Relaxed point defects in MgB9N (R-3m)

Each is one defect in a periodic cell, named by the atoms that it adds and removes. Nearby atoms may have rearranged, and its site needn't be the most stable one. Unless it was free, the lattice is the bulk crystal's, which may come from another functional.

C in place of one N atom (B198CMg22N21, charge +1), relaxed in r2SCAN:
242
Lattice="-10.9556 3.1626 -6.6625 2.7389 -11.0691 -6.6625 -2.7389 -1.5813 13.325" pbc="T T T"
B -8.217 -6.884 -11.976
B -4.605 -8.983 -10.716
B -8.218 -5.748 -10.717
B -9.089 -4.238 -10.716
Mg -8.216 -7.906 -9.5
B -5.475 -8.484 -9.273
B -9.09 -5.243 -9.275
B -7.345 -5.243 -9.274
B -8.217 -3.737 -9.272
B -5.461 -7.357 -8.013
B -6.362 -5.795 -8.014
B -4.591 -5.814 -8.014
B -8.216 -2.602 -8.016
B -9.102 -1.068 -8.015
N -2.732 -7.907 -7.327
C -8.216 -7.906 -7.101
B -2.737 -9.39 -6.987
B -4.007 -7.165 -6.979
B -1.45 -7.167 -6.987
B -9.538 -7.144 -6.986
B -6.896 -7.143 -6.99
B -5.47 -4.632 -6.981
B -9.672 -2.418 -6.988
B -6.761 -2.419 -6.985
B -1.284 -10.23 -6.343
B 1.284 -10.229 -6.344
B -5.449 -8.01 -6.347
B 0.001 -8.005 -6.343
B -9.51 -5.46 -6.346
B -6.923 -5.458 -6.348
B -4.018 -5.483 -6.341
B -8.216 -3.257 -6.342
B -9.672 -0.741 -6.344
N -5.477 -9.489 -6.003
N 0 -9.488 -6.006
N -8.217 -4.743 -6.003
N -2.74 -4.745 -6.007
B -2.738 -10.046 -5.314
B -10.08 -6.832 -5.298
B -6.357 -6.832 -5.301
B -4.585 -6.84 -5.313
B -0.887 -6.837 -5.313
B -5.477 -5.293 -5.315
B -9.104 -2.092 -5.314
B -7.332 -2.092 -5.312
B -8.218 -0.559 -5.312
B -10.071 2.652 -5.313
B -8.216 -8.917 -4.05
B -2.739 -8.914 -4.055
B -1.868 -7.403 -4.054
B -5.479 -4.169 -4.052
B -10.082 -2.659 -4.054
B -6.349 -2.66 -4.056
B -4.607 -2.66 -4.055
B -8.217 0.574 -4.055
B -9.089 2.084 -4.054
B -9.092 -7.4 -4.05
B -7.34 -7.4 -4.049
B -3.609 -7.406 -4.048
Mg -5.468 -9.496 -3.909
Mg -0.012 -9.484 -3.926
Mg -8.213 -4.732 -3.908
Mg -2.732 -4.733 -3.911
Mg -10.955 -0.014 -3.926
Mg -5.472 -0.004 -3.915
Mg -0.005 -6.308 -2.754
Mg -8.202 -1.59 -2.753
Mg -5.468 -6.316 -2.732
Mg -2.744 -1.58 -2.747
B -9.089 -8.411 -2.61
B -7.344 -8.41 -2.609
B -3.609 -8.414 -2.608
B -1.864 -8.412 -2.615
B -8.217 -6.9 -2.609
B -2.736 -6.901 -2.606
B -10.083 -3.663 -2.607
B -6.35 -3.667 -2.61
B -4.607 -3.666 -2.609
B -0.872 -3.665 -2.61
B -10.955 -2.153 -2.615
B -5.479 -2.158 -2.609
B -9.086 1.075 -2.613
B -7.345 1.077 -2.611
B -10.069 -8.976 -1.351
B -6.362 -8.976 -1.353
B -4.591 -8.978 -1.35
B -0.883 -8.976 -1.355
B -8.216 -5.766 -1.352
B -2.739 -5.766 -1.351
B -9.1 -4.232 -1.352
B -7.329 -4.234 -1.35
B -3.626 -4.233 -1.352
B -1.856 -4.232 -1.351
B -10.955 -1.021 -1.354
B -5.477 -1.023 -1.353
B -6.362 0.511 -1.355
B -4.591 0.51 -1.353
B -0.016 -10.521 -1.35
B 0.887 -8.957 -1.349
B -10.053 0.502 -1.35
N -10.955 -6.325 -0.656
N -5.477 -6.326 -0.656
N -0.003 -6.32 -0.665
N -8.213 -1.587 -0.664
N -2.739 -1.582 -0.662
B -4.028 -10.329 -0.321
B -1.471 -10.326 -0.319
B -10.956 -7.807 -0.322
B -5.479 -7.808 -0.321
B -0.008 -7.794 -0.318
B -9.671 -5.584 -0.322
B -6.762 -5.584 -0.32
B -4.194 -5.584 -0.319
B -1.286 -5.579 -0.323
B -8.214 -3.068 -0.322
B -2.74 -3.064 -0.322
B -9.493 -0.854 -0.318
B -6.931 -0.842 -0.324
B -4.023 -0.841 -0.322
B -1.456 -0.84 -0.324
B -10.956 1.638 -0.327
B -0.028 -11.172 0.315
B -9.5 -8.647 0.321
B -6.933 -8.647 0.319
B -4.025 -8.649 0.322
B -1.46 -8.644 0.318
B -8.216 -6.424 0.32
B -2.738 -6.422 0.322
B -9.67 -3.904 0.321
B -6.76 -3.905 0.322
B -4.194 -3.904 0.322
B -1.285 -3.903 0.319
B -10.954 -1.686 0.318
B -5.477 -1.681 0.321
B 0 -1.68 0.32
B -9.483 0.818 0.316
B -6.928 0.838 0.32
N -8.217 -7.906 0.658
N -2.738 -7.908 0.654
N -10.956 -3.162 0.655
N -5.477 -3.163 0.66
N -0.001 -3.162 0.657
B -0.896 -10.001 1.347
B -0.003 -8.457 1.349
B -9.104 -5.256 1.349
B -11.849 -0.519 1.345
B -10.064 -0.518 1.348
B -6.363 -0.512 1.349
B -0.887 -0.511 1.348
B -6.364 -9.998 1.351
B -4.593 -9.999 1.353
B -5.478 -8.465 1.351
B -7.332 -5.256 1.352
B -3.624 -5.255 1.352
B -1.852 -5.255 1.352
B -8.217 -3.721 1.351
B -2.739 -3.722 1.35
B -4.592 -0.511 1.35
B -10.957 1.012 1.363
B -3.607 -10.568 2.606
B -1.866 -10.568 2.611
B -5.477 -7.332 2.608
B 0.003 -7.329 2.614
B -10.083 -5.82 2.609
B -6.35 -5.822 2.608
B -4.608 -5.823 2.611
B -0.871 -5.822 2.607
B -8.217 -2.585 2.606
B -2.739 -2.588 2.607
B -9.087 -1.077 2.611
B -7.345 -1.077 2.608
B -3.611 -1.077 2.607
B -1.868 -1.078 2.609
Mg -8.2 -7.899 2.737
Mg -2.748 -7.905 2.749
Mg -5.481 -3.163 2.745
Mg -10.954 -3.168 2.75
Mg -5.463 -9.494 3.908
Mg -0.013 -9.483 3.928
Mg -2.752 -4.752 3.907
Mg -8.211 -4.728 3.908
Mg -10.956 -0.013 3.93
Mg -5.491 -0.008 3.908
B -6.353 -6.832 4.047
B -1.867 -11.573 4.054
B -2.738 -10.064 4.054
B -4.609 -6.832 4.055
B -0.872 -6.825 4.055
B -5.482 -5.32 4.055
B -9.088 -2.084 4.053
B -7.346 -2.084 4.052
B -3.611 -2.085 4.05
B -1.87 -2.087 4.051
B -8.217 -0.575 4.054
B -2.743 -0.576 4.051
B -0.884 -12.139 5.311
B -2.736 -8.93 5.31
B -3.623 -7.398 5.309
B -1.853 -7.395 5.311
B -5.479 -4.185 5.31
B -6.363 -2.65 5.31
B -4.592 -2.652 5.309
B -0.902 -2.66 5.311
B -10.069 -2.649 5.312
B -8.218 0.558 5.312
N -8.214 -4.738 5.997
N -2.742 -4.75 5.997
N -10.955 0.001 6.007
N -5.484 0 5.998
B -1.283 -8.747 6.344
B -2.742 -6.23 6.34
B -6.932 -3.998 6.339
B -4.024 -4.004 6.339
B -1.461 -4.017 6.342
B -10.956 -1.482 6.343
B -5.48 -1.483 6.339
B -12.24 0.741 6.342
B -9.672 0.742 6.342
B -4.193 -7.068 6.982
B -1.286 -7.068 6.984
B -5.478 -4.841 6.983
B -9.501 -2.322 6.985
B -6.934 -2.321 6.983
B -4.027 -2.325 6.984
B -1.473 -2.345 6.977
B -8.217 -0.099 6.985
N -8.218 -1.581 7.324
N -2.739 -1.582 7.323
B -1.855 -8.418 8.015
B -2.74 -6.883 8.013
B -6.364 -3.674 8.012
B -4.592 -3.675 8.012
B -5.478 -2.141 8.013
B -2.739 -5.747 9.268
B -3.612 -4.239 9.271
B -1.869 -4.238 9.275
B -5.476 -1.007 9.271
Mg -2.751 -1.588 9.418
B -1.868 -5.247 10.716
B -2.74 -3.737 10.717
B -6.347 -0.505 10.715
B -2.738 -2.603 11.974

C in place of one N atom (B198CMg22N21, atomic moments summing to 0.6 μB), relaxed in r2SCAN:
242
Lattice="-10.9556 3.1626 -6.6625 2.7389 -11.0691 -6.6625 -2.7389 -1.5813 13.325" pbc="T T T"
B -8.217 -6.885 -11.975
B -4.605 -8.986 -10.718
B -8.216 -5.75 -10.715
B -9.086 -4.239 -10.719
Mg -8.216 -7.906 -9.441
B -5.472 -8.483 -9.272
B -9.091 -5.242 -9.274
B -7.343 -5.243 -9.272
B -8.216 -3.736 -9.274
B -5.456 -7.343 -8.016
B -6.348 -5.799 -8.017
B -4.58 -5.808 -8.015
B -8.216 -2.602 -8.016
B -9.102 -1.069 -8.016
N -2.73 -7.907 -7.327
C -8.216 -7.906 -7.202
B -2.737 -9.39 -6.986
B -4.008 -7.161 -6.983
B -1.449 -7.167 -6.986
B -9.542 -7.142 -6.993
B -6.891 -7.142 -6.994
B -5.466 -4.634 -6.983
B -9.672 -2.42 -6.987
B -6.761 -2.42 -6.986
B -1.284 -10.23 -6.341
B 1.284 -10.23 -6.342
B -5.458 -8.001 -6.348
B 0.002 -8.007 -6.341
B -9.515 -5.471 -6.347
B -6.919 -5.47 -6.349
B -4.014 -5.48 -6.341
B -8.216 -3.261 -6.344
B -9.672 -0.741 -6.343
N -5.479 -9.488 -6.009
N 0 -9.489 -5.999
N -8.217 -4.745 -6.01
N -2.732 -4.741 -6
B -2.74 -10.047 -5.313
B -10.085 -6.829 -5.314
B -6.351 -6.829 -5.315
B -4.582 -6.833 -5.314
B -0.885 -6.838 -5.313
B -5.47 -5.294 -5.314
B -9.103 -2.094 -5.315
B -7.332 -2.093 -5.313
B -8.217 -0.56 -5.313
B -10.071 2.65 -5.312
B -8.217 -8.916 -4.063
B -2.741 -8.911 -4.056
B -9.091 -7.402 -4.063
B -7.343 -7.402 -4.061
B -3.608 -7.4 -4.055
B -1.867 -7.403 -4.054
B -5.473 -4.165 -4.054
B -10.084 -2.661 -4.055
B -6.348 -2.659 -4.056
B -4.605 -2.656 -4.053
B -8.214 0.574 -4.056
B -9.087 2.083 -4.053
Mg -5.482 -9.487 -3.922
Mg -0.003 -9.487 -3.911
Mg -8.216 -4.749 -3.923
Mg -2.739 -4.743 -3.912
Mg -10.955 -0.006 -3.911
Mg -5.477 -0.001 -3.915
Mg -5.479 -6.325 -2.752
Mg -0.001 -6.325 -2.753
Mg -8.216 -1.584 -2.753
Mg -2.739 -1.579 -2.751
B -9.089 -8.411 -2.617
B -7.347 -8.411 -2.616
B -3.615 -8.408 -2.613
B -1.874 -8.408 -2.611
B -8.217 -6.902 -2.615
B -2.74 -6.899 -2.61
B -10.084 -3.671 -2.613
B -6.349 -3.667 -2.613
B -4.606 -3.663 -2.609
B -0.873 -3.665 -2.611
B -10.955 -2.163 -2.61
B -5.478 -2.156 -2.61
B -9.085 1.071 -2.611
B -7.343 1.076 -2.612
B -0.02 -10.506 -1.354
B -10.069 -8.977 -1.353
B -6.366 -8.976 -1.356
B -4.595 -8.976 -1.354
B -0.896 -8.97 -1.355
B 0.872 -8.961 -1.353
B -8.215 -5.77 -1.355
B -2.74 -5.764 -1.353
B -9.101 -4.237 -1.355
B -7.329 -4.237 -1.354
B -3.625 -4.23 -1.353
B -1.855 -4.23 -1.351
B -10.954 -1.036 -1.353
B -5.476 -1.023 -1.352
B -10.062 0.491 -1.353
B -6.361 0.51 -1.354
B -4.59 0.51 -1.351
N -10.954 -6.327 -0.664
N -5.477 -6.326 -0.666
N -0.005 -6.318 -0.666
N -8.212 -1.59 -0.666
N -2.739 -1.581 -0.664
B -4.029 -10.328 -0.324
B -1.47 -10.323 -0.323
B -10.956 -7.809 -0.323
B -5.481 -7.808 -0.325
B -0.012 -7.797 -0.322
B -9.669 -5.587 -0.325
B -6.761 -5.587 -0.324
B -4.194 -5.582 -0.325
B -1.287 -5.579 -0.323
B -8.214 -3.07 -0.325
B -2.74 -3.063 -0.323
B -9.496 -0.857 -0.32
B -6.931 -0.843 -0.325
B -4.023 -0.841 -0.322
B -1.455 -0.84 -0.323
B -10.955 1.632 -0.331
B -0.02 -11.163 0.314
B -9.501 -8.649 0.321
B -6.935 -8.648 0.319
B -4.028 -8.647 0.32
B -1.465 -8.642 0.318
B -8.215 -6.427 0.319
B -2.742 -6.421 0.32
B -9.67 -3.909 0.319
B -6.761 -3.907 0.32
B -4.195 -3.903 0.319
B -1.286 -3.902 0.321
B -10.954 -1.692 0.32
B -5.477 -1.681 0.32
B 0 -1.681 0.321
B -9.495 0.82 0.316
B -6.932 0.839 0.318
N -8.218 -7.908 0.663
N -2.747 -7.903 0.66
N -10.954 -3.172 0.661
N -5.479 -3.163 0.661
N -0.001 -3.163 0.663
B -6.366 -9.999 1.347
B -4.595 -9.999 1.349
B -0.899 -9.996 1.347
B -5.481 -8.466 1.348
B -0.01 -8.458 1.347
B -9.101 -5.258 1.347
B -7.33 -5.258 1.349
B -3.626 -5.253 1.347
B -8.216 -3.725 1.349
B -2.741 -3.721 1.349
B -11.844 -0.525 1.348
B -10.067 -0.524 1.35
B -6.365 -0.512 1.348
B -0.887 -0.512 1.35
B -10.956 1.005 1.349
B -1.855 -5.254 1.35
B -4.594 -0.512 1.35
B -3.613 -10.566 2.608
B -1.871 -10.563 2.61
B -5.476 -7.331 2.606
B -0.004 -7.331 2.607
B -10.083 -5.821 2.607
B -6.346 -5.822 2.606
B -4.604 -5.821 2.607
B -0.872 -5.822 2.608
B -8.214 -2.59 2.607
B -2.742 -2.588 2.606
B -9.087 -1.084 2.608
B -7.345 -1.079 2.608
B -3.612 -1.079 2.607
B -1.868 -1.079 2.611
Mg -2.739 -7.909 2.747
Mg -10.955 -3.164 2.749
Mg -5.476 -3.162 2.747
Mg -8.211 -7.905 2.75
Mg -5.478 -9.488 3.911
Mg -0.001 -9.488 3.911
Mg -8.215 -4.744 3.91
Mg -2.74 -4.744 3.911
Mg -10.956 -0.001 3.91
Mg -5.48 0.001 3.909
B -6.344 -6.826 4.05
B -1.868 -11.573 4.052
B -2.741 -10.065 4.054
B -4.603 -6.829 4.051
B -0.872 -6.832 4.051
B -5.475 -5.318 4.051
B -9.087 -2.087 4.052
B -7.344 -2.085 4.053
B -3.612 -2.086 4.05
B -1.871 -2.091 4.052
B -8.218 -0.576 4.051
B -2.745 -0.576 4.053
B -0.885 -12.139 5.31
B -2.737 -8.931 5.311
B -3.622 -7.398 5.309
B -1.852 -7.398 5.311
B -5.476 -4.184 5.31
B -10.07 -2.651 5.31
B -6.361 -2.65 5.309
B -4.592 -2.651 5.31
B -0.891 -2.672 5.308
B -8.22 0.559 5.308
N -2.742 -4.752 5.998
N -8.212 -4.737 5.997
N -10.957 0 5.997
N -5.486 0.001 5.996
B -1.283 -8.75 6.34
B -2.739 -6.232 6.339
B -6.929 -3.998 6.339
B -4.022 -4.004 6.339
B -1.457 -4.019 6.34
B -10.957 -1.483 6.339
B -5.479 -1.481 6.338
B -12.24 0.74 6.34
B -9.673 0.741 6.337
B -4.19 -7.067 6.983
B -1.284 -7.072 6.984
B -5.475 -4.84 6.983
B -9.502 -2.322 6.983
B -6.932 -2.321 6.982
B -4.022 -2.321 6.981
B -1.46 -2.343 6.977
B -8.219 -0.098 6.981
N -8.217 -1.581 7.323
N -2.737 -1.58 7.315
B -1.853 -8.421 8.013
B -2.737 -6.887 8.013
B -6.362 -3.672 8.011
B -4.591 -3.672 8.012
B -5.477 -2.138 8.011
B -2.74 -5.751 9.271
B -3.61 -4.24 9.27
B -1.867 -4.245 9.273
B -5.477 -1.005 9.269
Mg -2.736 -1.58 9.403
B -1.87 -5.248 10.717
B -2.739 -3.738 10.715
B -6.35 -0.506 10.714
B -2.739 -2.604 11.973

O in place of one N atom (B198Mg22N21O, charge +1), relaxed in r2SCAN:
242
Lattice="-10.9556 3.1626 -6.6625 2.7389 -11.0691 -6.6625 -2.7389 -1.5813 13.325" pbc="T T T"
B -8.217 -6.884 -11.982
B -4.608 -8.98 -10.713
B -8.217 -5.751 -10.725
B -9.091 -4.243 -10.714
Mg -8.216 -7.906 -9.521
B -5.488 -8.48 -9.274
B -9.086 -5.256 -9.276
B -7.349 -5.257 -9.275
B -8.217 -3.746 -9.267
B -5.489 -7.358 -8.013
B -6.377 -5.819 -8.014
B -4.604 -5.821 -8.015
B -8.216 -2.607 -8.014
B -9.1 -1.072 -8.016
O -8.216 -7.906 -7.292
N -2.743 -7.906 -7.328
B -2.74 -9.389 -6.986
B -4.025 -7.169 -6.984
B -1.456 -7.165 -6.987
B -9.537 -7.144 -6.96
B -6.896 -7.144 -6.962
B -5.482 -4.646 -6.985
B -9.671 -2.422 -6.987
B -6.762 -2.422 -6.984
B -1.285 -10.228 -6.345
B 1.283 -10.228 -6.348
B -5.472 -8.014 -6.331
B 0 -8.004 -6.345
B -9.495 -5.477 -6.329
B -6.938 -5.476 -6.332
B -4.028 -5.488 -6.342
B -8.216 -3.257 -6.34
B -9.671 -0.742 -6.345
N -5.476 -9.489 -5.99
N 0 -9.487 -6.01
N -8.216 -4.742 -5.99
N -2.745 -4.747 -6.004
B -2.737 -10.045 -5.313
B -10.066 -6.839 -5.3
B -6.368 -6.839 -5.302
B -4.595 -6.839 -5.308
B -0.888 -6.837 -5.314
B -5.481 -5.305 -5.31
B -9.104 -2.092 -5.313
B -7.332 -2.092 -5.31
B -8.219 -0.559 -5.311
B -10.071 2.652 -5.318
B -2.737 -8.914 -4.054
B -3.61 -7.406 -4.051
B -1.868 -7.402 -4.054
B -5.481 -4.171 -4.053
B -10.082 -2.658 -4.051
B -6.349 -2.661 -4.055
B -4.608 -2.662 -4.055
B -8.222 0.576 -4.053
B -9.09 2.087 -4.061
B -8.215 -8.91 -4.047
B -9.085 -7.403 -4.047
B -7.345 -7.403 -4.046
Mg -5.459 -9.498 -3.892
Mg -0.025 -9.474 -3.933
Mg -8.214 -4.723 -3.892
Mg -2.733 -4.738 -3.915
Mg -10.956 -0.029 -3.932
Mg -5.469 -0.005 -3.914
Mg -0.011 -6.303 -2.753
Mg -8.202 -1.593 -2.751
Mg -5.465 -6.317 -2.734
Mg -2.745 -1.585 -2.749
B -9.089 -8.41 -2.609
B -7.343 -8.41 -2.607
B -3.605 -8.413 -2.607
B -1.861 -8.413 -2.61
B -8.216 -6.898 -2.607
B -2.736 -6.903 -2.607
B -10.085 -3.66 -2.604
B -6.35 -3.665 -2.609
B -4.608 -3.668 -2.609
B -0.871 -3.667 -2.611
B -10.956 -2.15 -2.609
B -5.478 -2.158 -2.61
B -9.096 1.085 -2.614
B -7.353 1.081 -2.606
B 0.013 -10.52 -1.35
B -10.069 -8.976 -1.353
B -6.359 -8.977 -1.352
B -0.872 -8.983 -1.354
B -8.216 -5.763 -1.351
B -2.738 -5.769 -1.351
B -3.624 -4.235 -1.352
B -1.853 -4.235 -1.352
B -10.955 -1.008 -1.353
B -5.479 -1.022 -1.352
B -6.367 0.513 -1.352
B -4.594 0.512 -1.353
B -4.588 -8.978 -1.349
B 0.902 -8.982 -1.349
B -9.102 -4.229 -1.35
B -7.33 -4.23 -1.348
B -10.066 0.527 -1.35
N -10.956 -6.324 -0.659
N -5.477 -6.325 -0.655
N 0.002 -6.33 -0.664
N -8.219 -1.577 -0.662
N -2.74 -1.582 -0.664
B -4.021 -10.329 -0.319
B -1.451 -10.332 -0.323
B -10.956 -7.807 -0.325
B -5.475 -7.808 -0.321
B 0.005 -7.808 -0.322
B -9.672 -5.581 -0.321
B -6.762 -5.582 -0.319
B -4.192 -5.585 -0.319
B -1.283 -5.586 -0.322
B -8.217 -3.062 -0.319
B -2.739 -3.065 -0.323
B -9.499 -0.836 -0.321
B -6.932 -0.839 -0.322
B -4.023 -0.84 -0.323
B -1.456 -0.841 -0.327
B -10.956 1.638 -0.298
B -0.005 -11.177 0.332
B -1.449 -8.65 0.32
B -9.5 -8.646 0.317
B -6.93 -8.647 0.318
B -4.02 -8.649 0.323
B -8.217 -6.422 0.319
B -2.735 -6.426 0.322
B -9.672 -3.9 0.322
B -6.761 -3.902 0.324
B -4.192 -3.904 0.322
B -1.283 -3.905 0.318
B -10.956 -1.674 0.319
B -5.477 -1.68 0.322
B 0 -1.68 0.316
B -9.491 0.84 0.333
B -6.929 0.839 0.323
N -8.216 -7.905 0.654
N -2.732 -7.91 0.66
N -10.957 -3.156 0.659
N -5.476 -3.162 0.662
N 0.001 -3.162 0.654
B -0.886 -0.511 1.342
B -6.364 -9.998 1.351
B -4.592 -9.999 1.353
B -0.883 -10.001 1.352
B -5.477 -8.465 1.351
B 0.003 -8.466 1.354
B -9.104 -5.254 1.351
B -7.333 -5.254 1.352
B -3.622 -5.256 1.353
B -1.85 -5.256 1.351
B -8.218 -3.72 1.352
B -2.736 -3.721 1.351
B -11.843 -0.508 1.351
B -10.071 -0.508 1.353
B -6.362 -0.511 1.351
B -4.59 -0.51 1.351
B -10.957 1.028 1.362
B -3.607 -10.566 2.605
B -1.865 -10.568 2.61
B -5.478 -7.332 2.609
B 0.004 -7.329 2.612
B -10.082 -5.825 2.612
B -6.35 -5.821 2.609
B -4.609 -5.823 2.611
B -0.869 -5.821 2.608
B -8.218 -2.583 2.606
B -2.732 -2.587 2.61
B -9.088 -1.074 2.61
B -7.345 -1.077 2.609
B -3.606 -1.074 2.609
B -1.864 -1.077 2.603
Mg -8.188 -7.892 2.73
Mg -2.748 -7.903 2.748
Mg -10.955 -3.164 2.748
Mg -5.483 -3.168 2.747
Mg -5.455 -9.49 3.907
Mg -0.013 -9.481 3.925
Mg -2.752 -4.761 3.908
Mg -8.207 -4.724 3.909
Mg -10.956 -0.012 3.926
Mg -5.495 -0.005 3.911
B -1.87 -11.573 4.054
B -2.738 -10.062 4.051
B -6.355 -6.832 4.053
B -4.611 -6.83 4.056
B -0.872 -6.824 4.054
B -5.481 -5.321 4.055
B -9.088 -2.085 4.052
B -7.346 -2.085 4.052
B -3.604 -2.082 4.055
B -1.861 -2.077 4.051
B -8.216 -0.576 4.056
B -2.729 -0.573 4.05
B -0.885 -12.139 5.308
B -2.738 -8.927 5.309
B -3.625 -7.394 5.309
B -1.853 -7.393 5.311
B -5.477 -4.185 5.31
B -10.069 -2.652 5.312
B -6.362 -2.651 5.309
B -4.589 -2.651 5.311
B -0.888 -2.635 5.311
B -8.214 0.558 5.313
N -8.218 -4.748 5.998
N -2.737 -4.74 5.998
N -10.954 0 6.004
N -5.473 0 6
B -1.284 -8.745 6.342
B -2.74 -6.225 6.34
B -6.933 -4.004 6.339
B -4.023 -4.004 6.34
B -1.457 -3.999 6.339
B -10.955 -1.484 6.342
B -5.478 -1.484 6.341
B -12.239 0.741 6.339
B -9.669 0.741 6.341
B -4.197 -7.067 6.981
B -1.286 -7.063 6.984
B -5.48 -4.844 6.982
B -9.501 -2.323 6.986
B -6.934 -2.323 6.983
B -4.028 -2.326 6.986
B -1.466 -2.322 6.993
B -8.216 -0.099 6.986
N -8.217 -1.582 7.325
N -2.741 -1.583 7.335
B -1.855 -8.417 8.014
B -2.742 -6.883 8.012
B -6.366 -3.676 8.012
B -4.594 -3.677 8.014
B -5.48 -2.142 8.014
B -2.739 -5.748 9.267
B -3.611 -4.241 9.271
B -1.868 -4.239 9.272
B -5.478 -1.007 9.271
Mg -2.759 -1.593 9.433
B -1.867 -5.249 10.714
B -2.74 -3.74 10.717
B -6.35 -0.503 10.714
B -2.738 -2.603 11.971
